Relaxed crystal structures

Al2O3 (I4/m), relaxed in r2SCAN:
{"group": "I4/m", "cell": {"a": 13.692, "c": 2.69}, "sites": [["Al", "8h", 0.3736, 0.2622, 0], ["Al", "8h", 0.2645, 0.0871, 0], ["O", "8h", 0.1693, 0.3338, 0], ["O", "8h", 0.1533, 0.1548, 0], ["O", "8h", 0.2406, 0.4993, 0]]}

Sc2O3 (I4/m), no spin, relaxed in r2SCAN:
{"group": "I4/m", "cell": {"a": 14.478, "c": 3.104}, "sites": [["Sc", "8h", 0.3547, 0.2733, 0], ["Sc", "8h", 0.2623, 0.0743, 0], ["O", "8h", 0.1994, 0.3238, 0], ["O", "8h", 0.1431, 0.1379, 0], ["O", "8h", 0.2285, 0.5139, 0]]}

Al2O3 (Amm2), relaxed in r2SCAN:
{"group": "Amm2", "cell": {"a": 2.815, "b": 5.313, "c": 8.274}, "sites": [["Al", "2a", 0, 0, 0], ["Al", "2b", 0.5, 0, 0.3449], ["O", "2a", 0, 0, 0.2193], ["O", "4e", 0.5, 0.224, 0.9588]]}
